Relaxed surfaces of FeCo3Si4Ce2Y2 (Cmm2)

Miller indices refer to the conventional cell with roughly a = 8.0 Å, b = 8.0 Å, c = 6.8 Å. A slab's termination, or an adsorbate's site, needn't be the most stable one. Unless it was free, the lattice is the bulk crystal's, which may come from another functional.

A (001) slab (4 Ce, 6 Co, 2 Fe, 8 Si and 4 Y atoms), relaxed in r2SCAN with the first 8 atoms held:
24
Lattice="5.7248 0 0 0.0186 5.7248 0 0 0 26.4499" pbc="T T F"
Si 1.433 1.428 11.017
Si 4.311 4.297 11.017
Ce 4.288 1.441 11.996
Ce 1.455 4.284 11.996
Y 1.456 1.451 14.454
Y 4.288 4.274 14.454
Si 4.3 1.43 15.319
Si 1.444 4.295 15.319
Y 1.449 1.445 7.851
Y 4.294 4.28 7.851
Si 4.3 1.43 8.641
Si 1.444 4.295 8.641
Co 2.862 0 9.847
Co 0.009 2.862 9.847
Fe 0 0 9.854
Co 2.872 2.862 9.854
Fe 0 0 16.52
Co 2.862 0 16.524
Co 0.009 2.862 16.524
Co 2.872 2.862 16.528
Si 1.434 1.43 17.667
Si 4.309 4.295 17.667
Ce 4.29 1.44 18.642
Ce 1.453 4.285 18.642
